Relaxed structures: P21/m HfSe3(101) on F-43m AlAs(110)

3 cells of HfSe3(101) on 6 of AlAs(110), with [010] along [001]; the film is strained by +4.5% and +1.5% in the plane and −2.0% along its normal. The learned potential PET-MAD placed the film on the substrate, for up to three pairs of terminations. DFT then relaxed up to 6 Å on each side of the interface, with the rest of the substrate held and the rest of the film rigid, and the same atoms of each slab alone.

The interface (54 Al, 54 As, 30 Hf and 90 Se atoms), relaxed in r2SCAN+rVV10:
228
Lattice="0 11.3344 0 -12.0219 0 0 0 0 53.76" pbc="T T F"
As -10.022 4.08 7.431
As -6.015 4.08 7.431
As -2.008 4.08 7.431
As -10.022 9.747 7.431
As -6.015 9.747 7.431
As -2.008 9.747 7.431
Al -8.018 5.238 8.11
Al -4.011 5.238 8.11
Al -0.003 5.238 8.11
Al -8.018 10.906 8.11
Al -4.011 10.906 8.11
Al -0.003 10.906 8.11
Al -10.018 2.849 9.553
Al -6.01 2.849 9.553
Al -2.003 2.849 9.553
Al -10.018 8.516 9.553
Al -6.01 8.516 9.553
Al -2.003 8.516 9.553
As -8.015 1.425 9.666
As -4.008 1.425 9.666
As -0.001 1.425 9.666
As -8.015 7.093 9.666
As -4.008 7.093 9.666
As -0.001 7.093 9.666
As -10.017 4.222 11.629
As -6.01 4.222 11.629
As -2.003 4.222 11.629
As -10.017 9.889 11.629
As -6.01 9.889 11.629
As -2.003 9.889 11.629
Al -12.02 5.653 11.669
Al -8.013 5.653 11.669
Al -4.006 5.653 11.669
Al -12.02 11.32 11.669
Al -8.013 11.32 11.669
Al -4.006 11.32 11.669
As -8.015 1.417 13.652
As -4.007 1.417 13.652
As 0 1.417 13.652
Al -10.018 2.834 13.652
Al -6.011 2.834 13.652
Al -2.004 2.834 13.652
As -8.015 7.084 13.652
As -4.007 7.084 13.652
As 0 7.084 13.652
Al -10.018 8.501 13.652
Al -6.011 8.501 13.652
Al -2.004 8.501 13.652
Al -8.015 0 15.655
Al -4.007 0 15.655
Al 0 0 15.655
As -10.018 4.25 15.655
As -6.011 4.25 15.655
As -2.004 4.25 15.655
Al -8.015 5.667 15.655
Al -4.007 5.667 15.655
Al 0 5.667 15.655
As -10.018 9.918 15.655
As -6.011 9.918 15.655
As -2.004 9.918 15.655
As -8.015 1.417 17.659
As -4.007 1.417 17.659
As 0 1.417 17.659
Al -10.018 2.834 17.659
Al -6.011 2.834 17.659
Al -2.004 2.834 17.659
As -8.015 7.084 17.659
As -4.007 7.084 17.659
As 0 7.084 17.659
Al -10.018 8.501 17.659
Al -6.011 8.501 17.659
Al -2.004 8.501 17.659
As -2.005 4.289 19.611
Al -12.003 11.298 19.645
Al -8.023 11.31 19.631
Al -4.033 11.279 19.63
As -10.008 4.279 19.659
As -6.037 4.267 19.66
Al -12.007 5.682 19.653
Al -8.011 5.706 19.663
Al -4.038 5.681 19.697
As -10.007 9.877 19.669
As -6.026 9.859 19.733
As -2.011 9.874 19.682
As -4.053 1.469 21.528
Al -1.983 2.73 21.485
As -11.944 1.446 21.613
As -8.088 1.481 21.573
Al -6.052 2.827 21.648
Al -10.036 2.971 21.741
As -11.982 7.095 21.665
As -7.97 7.105 21.715
Al -2.037 8.378 21.668
Al -9.988 8.532 21.743
As -4.051 6.996 21.817
Al -5.964 8.548 21.87
Al -8.073 5.233 23.25
Al -8.132 11.046 23.186
Al -11.942 11.031 23.284
As -1.976 4.125 23.413
As -2.149 10.086 23.358
Al -4.121 0.141 23.534
Al -11.959 5.496 23.501
Al -4.098 5.265 23.604
As -6.113 3.934 23.834
As -10.03 4.081 23.949
As -9.994 9.731 23.873
As -6.069 10.053 23.865
Se -0.939 3.145 25.533
Se -0.884 6.774 25.525
Se -0.948 10.522 25.601
Se -3.877 1.207 25.735
Se -3.861 5.148 26.049
Se -3.848 8.643 25.991
Se -7.417 1.218 26.41
Se -7.415 5.088 26.742
Hf -5.522 3.158 26.817
Se -7.42 8.756 26.793
Hf -5.456 10.572 26.893
Hf -5.416 6.954 27.304
Hf -1.5 1.221 27.525
Se -11.561 6.908 27.471
Hf -1.453 4.903 27.552
Hf -1.559 8.819 27.622
Se -11.582 3.034 27.768
Se -11.616 10.698 27.789
Se -6.376 1.22 28.538
Se -3.217 3.077 28.574
Se -3.206 10.702 28.632
Se -3.088 6.856 28.739
Se -6.305 4.898 28.841
Se -6.327 8.88 28.924
Se -9.82 3.061 29.951
Se -9.771 6.837 29.983
Se -9.813 10.63 29.953
Se -0.855 1.214 30.303
Se -0.807 4.988 30.295
Se -0.811 8.756 30.307
Se -4.412 1.181 31.368
Hf -2.429 3.106 31.41
Se -4.412 4.959 31.368
Hf -2.429 6.884 31.41
Se -4.412 8.737 31.368
Hf -2.429 10.662 31.41
Hf -10.388 1.185 31.881
Se -8.403 3.124 31.912
Hf -10.388 4.963 31.881
Se -8.403 6.902 31.912
Hf -10.388 8.741 31.881
Se -8.403 10.68 31.912
Se -12.006 3.092 32.994
Se -12.006 6.87 32.994
Se -12.006 10.648 32.994
Se -3.076 1.242 33.314
Se -3.076 5.021 33.314
Se -3.076 8.799 33.314
Se -6.523 3.049 34.29
Se -6.523 6.827 34.29
Se -6.523 10.606 34.29
Se -9.604 1.202 34.61
Se -9.604 4.98 34.61
Se -9.604 8.758 34.61
Se -1.184 1.181 35.68
Hf -11.223 3.106 35.723
Se -1.184 4.959 35.68
Hf -11.223 6.884 35.723
Se -1.184 8.737 35.68
Hf -11.223 10.662 35.723
Hf -7.16 1.185 36.193
Se -5.176 3.124 36.225
Hf -7.16 4.963 36.193
Se -5.176 6.902 36.225
Hf -7.16 8.741 36.193
Se -5.176 10.68 36.225
Se -8.778 3.092 37.307
Se -8.778 6.87 37.307
Se -8.778 10.648 37.307
Se -11.87 1.242 37.627
Se -11.87 5.021 37.627
Se -11.87 8.799 37.627
Se -3.295 3.049 38.602
Se -3.295 6.827 38.602
Se -3.295 10.606 38.602
Se -6.375 1.202 38.922
Se -6.375 4.98 38.922
Se -6.375 8.758 38.922
Se -9.978 1.181 39.992
Hf -7.995 3.106 40.035
Se -9.978 4.959 39.992
Hf -7.995 6.884 40.035
Se -9.978 8.737 39.992
Hf -7.995 10.662 40.035
Hf -3.932 1.185 40.506
Se -1.948 3.124 40.537
Hf -3.932 4.963 40.506
Se -1.948 6.902 40.537
Hf -3.932 8.741 40.506
Se -1.948 10.68 40.537
Se -5.545 3.084 41.643
Se -5.545 6.862 41.643
Se -5.545 10.641 41.643
Se -8.624 1.222 41.919
Se -8.624 5 41.919
Se -8.624 8.779 41.919
Se -11.992 3.09 42.958
Se -11.992 6.868 42.958
Se -11.992 10.646 42.958
Se -3.156 1.2 43.188
Se -3.156 4.978 43.188
Se -3.156 8.756 43.188
Hf -4.689 3.09 44.429
Hf -4.689 6.868 44.429
Hf -4.689 10.646 44.429
Se -6.673 1.201 44.471
Se -6.673 4.98 44.471
Se -6.673 8.758 44.471
Hf -0.916 1.202 44.721
Hf -0.916 4.98 44.721
Hf -0.916 8.758 44.721
Se -10.926 3.09 45.062
Se -10.926 6.868 45.062
Se -10.926 10.646 45.062
Se -2.286 3.088 45.995
Se -2.286 6.866 45.995
Se -2.286 10.644 45.995
Se -5.226 1.199 46.331
Se -5.226 4.977 46.331
Se -5.226 8.755 46.331

The strained slab of P21/m HfSe3(101) alone (30 Hf and 90 Se atoms), relaxed in r2SCAN+rVV10:
120
Lattice="0 11.3344 0 -12.0219 0 0 0 0 34.56" pbc="T T F"
Se -1.185 3.1 6.924
Se -1.185 6.878 6.924
Se -1.185 10.656 6.924
Se -4.08 1.213 7.253
Se -4.08 4.992 7.253
Se -4.08 8.77 7.253
Se -7.459 1.212 8.159
Se -7.46 4.99 8.16
Se -7.459 8.768 8.159
Hf -5.458 3.102 8.535
Hf -5.458 6.88 8.535
Hf -5.458 10.659 8.535
Hf -1.699 1.214 8.821
Se -11.734 3.107 8.767
Hf -1.699 4.992 8.821
Se -11.734 6.885 8.767
Hf -1.699 8.77 8.821
Se -11.734 10.663 8.768
Se -3.22 3.102 10.063
Se -3.22 6.88 10.063
Se -3.22 10.658 10.063
Se -6.421 1.216 10.287
Se -6.421 4.994 10.288
Se -6.421 8.772 10.287
Se -9.791 3.065 11.314
Se -9.791 6.843 11.314
Se -9.791 10.621 11.314
Se -0.831 1.214 11.596
Se -0.831 4.992 11.596
Se -0.831 8.77 11.596
Se -4.427 1.186 12.694
Hf -2.443 3.111 12.736
Se -4.427 4.964 12.694
Hf -2.443 6.889 12.736
Se -4.427 8.742 12.694
Hf -2.443 10.668 12.736
Hf -10.402 1.19 13.207
Se -8.418 3.129 13.238
Hf -10.402 4.969 13.207
Se -8.418 6.907 13.238
Hf -10.402 8.747 13.207
Se -8.418 10.685 13.238
Se -12.02 3.097 14.32
Se -12.02 6.875 14.32
Se -12.02 10.653 14.32
Se -3.091 1.248 14.64
Se -3.091 5.026 14.64
Se -3.091 8.804 14.64
Se -6.537 3.055 15.616
Se -6.537 6.833 15.616
Se -6.537 10.611 15.616
Se -9.618 1.207 15.936
Se -9.618 4.985 15.936
Se -9.618 8.763 15.936
Se -1.199 1.186 17.006
Hf -11.237 3.111 17.049
Se -1.199 4.964 17.006
Hf -11.237 6.889 17.049
Se -1.199 8.742 17.006
Hf -11.237 10.668 17.049
Hf -7.174 1.19 17.519
Hf -7.174 4.969 17.519
Hf -7.174 8.747 17.519
Se -5.19 3.129 17.551
Se -5.19 6.907 17.551
Se -5.19 10.685 17.551
Se -8.792 3.097 18.633
Se -8.792 6.875 18.633
Se -8.792 10.653 18.633
Se -11.884 1.248 18.953
Se -11.884 5.026 18.953
Se -11.884 8.804 18.953
Se -3.309 3.055 19.928
Se -3.309 6.833 19.928
Se -3.309 10.611 19.928
Se -6.39 1.207 20.248
Se -6.39 4.985 20.248
Se -6.39 8.763 20.248
Se -9.993 1.186 21.318
Se -9.993 4.964 21.318
Se -9.993 8.742 21.318
Hf -8.009 3.111 21.361
Hf -8.009 6.889 21.361
Hf -8.009 10.668 21.361
Hf -3.946 1.19 21.832
Hf -3.946 4.969 21.832
Hf -3.946 8.747 21.832
Se -1.962 3.129 21.863
Se -1.962 6.907 21.863
Se -1.962 10.685 21.863
Se -5.56 3.09 22.969
Se -5.56 6.868 22.969
Se -5.56 10.646 22.969
Se -8.638 1.228 23.245
Se -8.638 5.006 23.245
Se -8.638 8.784 23.245
Se -12.006 3.095 24.284
Se -12.006 6.873 24.284
Se -12.006 10.651 24.284
Se -3.17 1.205 24.514
Se -3.17 4.983 24.514
Se -3.17 8.761 24.514
Se -6.687 1.207 25.797
Hf -4.703 3.095 25.755
Se -6.687 4.985 25.797
Hf -4.703 6.873 25.755
Se -6.687 8.763 25.797
Hf -4.703 10.651 25.755
Hf -0.93 1.207 26.047
Hf -0.93 4.985 26.047
Hf -0.93 8.763 26.047
Se -10.94 3.095 26.388
Se -10.94 6.873 26.388
Se -10.94 10.651 26.388
Se -2.301 3.093 27.321
Se -2.301 6.871 27.321
Se -2.301 10.649 27.321
Se -5.24 1.204 27.657
Se -5.24 4.982 27.657
Se -5.24 8.76 27.657

The interface (54 Al, 54 As, 30 Hf and 90 Se atoms), relaxed in r2SCAN+rVV10:
228
Lattice="0 11.3344 0 -12.0219 0 0 0 0 57.6" pbc="T T F"
As -10.022 4.08 7.187
As -6.015 4.08 7.187
As -2.008 4.08 7.187
As -10.022 9.747 7.187
As -6.015 9.747 7.187
As -2.008 9.747 7.187
Al -8.018 5.238 7.866
Al -4.011 5.238 7.866
Al -0.003 5.238 7.866
Al -8.018 10.906 7.866
Al -4.011 10.906 7.866
Al -0.003 10.906 7.866
Al -10.018 2.849 9.309
Al -6.01 2.849 9.309
Al -2.003 2.849 9.309
Al -10.018 8.516 9.309
Al -6.01 8.516 9.309
Al -2.003 8.516 9.309
As -8.015 1.425 9.422
As -4.008 1.425 9.422
As -0.001 1.425 9.422
As -8.015 7.093 9.422
As -4.008 7.093 9.422
As -0.001 7.093 9.422
As -10.017 4.222 11.386
As -6.01 4.222 11.386
As -2.003 4.222 11.386
Al -12.02 5.653 11.425
Al -8.013 5.653 11.425
Al -4.006 5.653 11.425
As -10.017 9.889 11.386
As -6.01 9.889 11.386
As -2.003 9.889 11.386
Al -12.02 11.32 11.425
Al -8.013 11.32 11.425
Al -4.006 11.32 11.425
As -8.015 1.417 13.408
As -4.007 1.417 13.408
As 0 1.417 13.408
Al -10.018 2.834 13.408
Al -6.011 2.834 13.408
Al -2.004 2.834 13.408
As -8.015 7.084 13.408
As -4.007 7.084 13.408
As 0 7.084 13.408
Al -10.018 8.501 13.408
Al -6.011 8.501 13.408
Al -2.004 8.501 13.408
Al -8.015 0 15.412
Al -4.007 0 15.412
Al 0 0 15.412
As -10.018 4.25 15.412
As -6.011 4.25 15.412
As -2.004 4.25 15.412
Al -8.015 5.667 15.412
Al -4.007 5.667 15.412
Al 0 5.667 15.412
As -10.018 9.918 15.412
As -6.011 9.918 15.412
As -2.004 9.918 15.412
As -8.015 1.417 17.415
As -4.007 1.417 17.415
As 0 1.417 17.415
Al -10.018 2.834 17.415
Al -6.011 2.834 17.415
Al -2.004 2.834 17.415
As -8.015 7.084 17.415
As -4.007 7.084 17.415
As 0 7.084 17.415
Al -10.018 8.501 17.415
Al -6.011 8.501 17.415
Al -2.004 8.501 17.415
As -10.015 4.254 19.417
As -6.012 4.251 19.431
As -1.999 4.256 19.417
Al -12.013 5.69 19.447
Al -8.017 5.684 19.416
Al -4.009 5.674 19.406
As -10.026 9.879 19.447
As -6.021 9.877 19.44
Al -12.016 11.315 19.411
Al -8.018 11.306 19.387
Al -4.019 11.297 19.388
As -1.999 9.885 19.451
As -12.007 1.436 21.386
As -7.994 1.438 21.354
As -4.027 1.421 21.369
Al -2.004 2.815 21.414
Al -10.003 2.851 21.448
As -8.042 7.112 21.441
As -4.014 7.122 21.42
Al -6.015 2.871 21.489
As -12.003 7.055 21.532
Al -6.029 8.528 21.529
Al -1.969 8.49 21.509
Al -10.04 8.569 21.565
Al -4.087 5.242 22.927
Al -7.989 10.97 22.949
Al -8.042 5.227 22.963
Al -4.112 10.969 22.984
Al -12.011 5.21 23.173
Al -11.928 11.258 23.291
As -2.124 4.014 23.521
As -1.994 9.929 23.521
As -9.972 3.967 23.601
As -6.045 4.062 23.646
As -6.038 9.749 23.679
As -9.969 9.849 23.656
Se -0.495 1.305 25.496
Se -0.468 5.298 25.723
Se -0.505 8.996 25.659
Se -10.742 1.446 27.097
Se -10.702 5.304 27.339
Se -10.704 8.983 27.458
Hf -0.614 10.831 27.65
Hf -0.626 3.368 27.724
Hf -0.644 7.196 27.761
Se -2.235 1.464 28.541
Se -2.273 5.235 28.61
Se -2.316 9.041 28.646
Se -8.843 9.005 29.841
Se -8.894 1.456 29.854
Se -8.861 5.233 29.863
Se -11.788 3.354 30.233
Se -11.805 10.918 30.232
Se -11.812 7.133 30.283
Se -3.394 3.34 31.249
Hf -1.422 1.468 31.314
Hf -1.44 5.25 31.329
Se -3.408 7.125 31.265
Hf -1.442 9.037 31.33
Se -3.401 10.925 31.254
Se -7.414 1.46 31.691
Se -7.413 5.244 31.731
Hf -9.397 3.347 31.779
Hf -9.398 7.133 31.774
Se -7.427 9.021 31.765
Hf -9.407 10.893 31.763
Se -11.011 1.454 32.894
Se -11.011 5.232 32.894
Se -11.011 9.01 32.894
Se -2.082 3.383 33.214
Se -2.082 7.161 33.214
Se -2.082 10.939 33.214
Se -5.529 1.411 34.19
Se -5.529 5.189 34.19
Se -5.529 8.968 34.19
Se -8.609 3.342 34.51
Se -8.609 7.12 34.51
Se -8.609 10.898 34.51
Hf -10.228 1.468 35.623
Se -0.19 3.321 35.58
Hf -10.228 5.246 35.623
Se -0.19 7.099 35.58
Hf -10.228 9.024 35.623
Se -0.19 10.877 35.58
Se -4.181 1.486 36.125
Hf -6.165 3.325 36.093
Se -4.181 5.264 36.125
Hf -6.165 7.103 36.093
Se -4.181 9.042 36.125
Hf -6.165 10.882 36.093
Se -7.783 1.454 37.207
Se -7.783 5.232 37.207
Se -7.783 9.01 37.207
Se -10.876 3.383 37.527
Se -10.876 7.161 37.527
Se -10.876 10.939 37.527
Se -2.301 1.411 38.502
Se -2.301 5.189 38.502
Se -2.301 8.968 38.502
Se -5.381 3.342 38.822
Se -5.381 7.12 38.822
Se -5.381 10.898 38.822
Hf -7 1.468 39.935
Se -8.984 3.321 39.892
Hf -7 5.246 39.935
Se -8.984 7.099 39.892
Hf -7 9.024 39.935
Se -8.984 10.877 39.892
Se -0.953 1.486 40.437
Hf -2.937 3.325 40.406
Se -0.953 5.264 40.437
Hf -2.937 7.103 40.406
Se -0.953 9.042 40.437
Hf -2.937 10.882 40.406
Se -4.555 1.454 41.519
Se -4.555 5.232 41.519
Se -4.555 9.01 41.519
Se -7.647 3.383 41.839
Se -7.647 7.161 41.839
Se -7.647 10.939 41.839
Se -11.095 1.411 42.814
Se -11.095 5.189 42.814
Se -11.095 8.968 42.814
Se -2.153 3.342 43.134
Se -2.153 7.12 43.134
Se -2.153 10.898 43.134
Hf -3.751 1.452 44.26
Se -5.743 3.342 44.315
Hf -3.751 5.23 44.26
Se -5.743 7.12 44.315
Hf -3.751 9.008 44.26
Se -5.743 10.898 44.315
Se -9.738 1.438 44.736
Hf -11.714 3.318 44.712
Se -9.738 5.216 44.736
Hf -11.714 7.096 44.712
Se -9.738 8.994 44.736
Hf -11.714 10.874 44.712
Se -1.342 1.437 45.797
Se -1.342 5.215 45.797
Se -1.342 8.993 45.797
Se -4.301 3.338 46.17
Se -4.301 7.116 46.17
Se -4.301 10.894 46.17
Se -10.873 3.323 47.419
Se -10.873 7.101 47.419
Se -10.873 10.88 47.419
Hf -0.475 1.435 48.36
Hf -0.475 5.214 48.36
Hf -0.475 8.992 48.36
Se -2.428 3.332 48.778
Se -2.428 7.11 48.778
Se -2.428 10.888 48.778
Se -0.686 3.317 50.377
Se -0.686 7.095 50.377
Se -0.686 10.873 50.377

The strained slab of P21/m HfSe3(101) alone (30 Hf and 90 Se atoms), relaxed in r2SCAN+rVV10:
120
Lattice="0 11.3344 0 -12.0219 0 0 0 0 38.4" pbc="T T F"
Se -0.463 1.467 6.838
Se -0.463 5.245 6.838
Se -0.46 9.023 6.838
Se -10.725 1.473 8.418
Se -10.725 5.251 8.417
Se -10.725 9.029 8.42
Hf -0.648 3.358 8.863
Hf -0.647 7.136 8.863
Hf -0.647 10.914 8.863
Se -2.271 1.471 9.807
Se -2.271 5.25 9.807
Se -2.271 9.027 9.806
Se -8.863 1.454 11.043
Se -8.864 5.232 11.043
Se -8.863 9.01 11.043
Se -11.788 3.36 11.416
Se -11.788 7.138 11.416
Se -11.788 10.916 11.416
Hf -1.418 1.476 12.502
Se -3.387 3.353 12.453
Hf -1.418 5.254 12.502
Se -3.387 7.131 12.453
Hf -1.418 9.032 12.502
Se -3.387 10.909 12.453
Se -7.398 1.47 12.892
Se -7.398 5.248 12.892
Se -7.399 9.026 12.892
Hf -9.391 3.349 12.956
Hf -9.391 7.127 12.956
Hf -9.391 10.906 12.956
Se -10.985 1.457 14.079
Se -10.985 5.235 14.079
Se -10.985 9.013 14.079
Se -2.055 3.386 14.399
Se -2.055 7.164 14.399
Se -2.055 10.942 14.399
Se -5.502 1.414 15.375
Se -5.502 5.192 15.375
Se -5.502 8.971 15.375
Se -8.583 3.345 15.695
Se -8.583 7.123 15.695
Se -8.583 10.901 15.695
Hf -10.202 1.471 16.808
Se -0.164 3.324 16.765
Hf -10.202 5.249 16.808
Se -0.164 7.102 16.765
Hf -10.202 9.027 16.808
Se -0.164 10.88 16.765
Se -4.155 1.489 17.31
Hf -6.139 3.328 17.278
Se -4.155 5.267 17.31
Hf -6.139 7.106 17.278
Se -4.155 9.045 17.31
Hf -6.139 10.884 17.278
Se -7.757 1.457 18.392
Se -7.757 5.235 18.392
Se -7.757 9.013 18.392
Se -10.849 3.386 18.712
Se -10.849 7.164 18.712
Se -10.849 10.942 18.712
Se -2.274 1.414 19.687
Se -2.274 5.192 19.687
Se -2.274 8.971 19.687
Se -5.355 3.345 20.007
Se -5.355 7.123 20.007
Se -5.355 10.901 20.007
Hf -6.974 1.471 21.12
Se -8.957 3.324 21.077
Hf -6.974 5.249 21.12
Se -8.957 7.102 21.077
Hf -6.974 9.027 21.12
Se -8.957 10.88 21.077
Se -0.927 1.489 21.622
Hf -2.911 3.328 21.591
Se -0.927 5.267 21.622
Hf -2.911 7.106 21.591
Se -0.927 9.045 21.622
Hf -2.911 10.884 21.591
Se -4.529 1.457 22.704
Se -4.529 5.235 22.704
Se -4.529 9.013 22.704
Se -7.621 3.386 23.024
Se -7.621 7.164 23.024
Se -7.621 10.942 23.024
Se -11.068 1.414 24
Se -11.068 5.192 24
Se -11.068 8.971 24
Se -2.127 3.345 24.32
Se -2.127 7.123 24.32
Se -2.127 10.901 24.32
Hf -3.724 1.455 25.445
Hf -3.724 5.233 25.445
Hf -3.724 9.011 25.445
Se -5.716 3.345 25.5
Se -5.716 7.123 25.5
Se -5.716 10.901 25.5
Se -9.712 1.441 25.921
Hf -11.687 3.321 25.897
Se -9.712 5.219 25.921
Hf -11.687 7.099 25.897
Se -9.712 8.997 25.921
Hf -11.687 10.877 25.897
Se -1.316 1.44 26.983
Se -1.316 5.218 26.983
Se -1.316 8.996 26.983
Se -4.275 3.341 27.355
Se -4.275 7.119 27.355
Se -4.275 10.897 27.355
Se -10.847 3.326 28.604
Se -10.847 7.104 28.604
Se -10.847 10.883 28.604
Hf -0.449 1.438 29.545
Hf -0.449 5.217 29.545
Hf -0.449 8.995 29.545
Se -2.401 3.335 29.963
Se -2.401 7.113 29.963
Se -2.401 10.891 29.963
Se -0.66 3.32 31.562
Se -0.66 7.098 31.562
Se -0.66 10.876 31.562
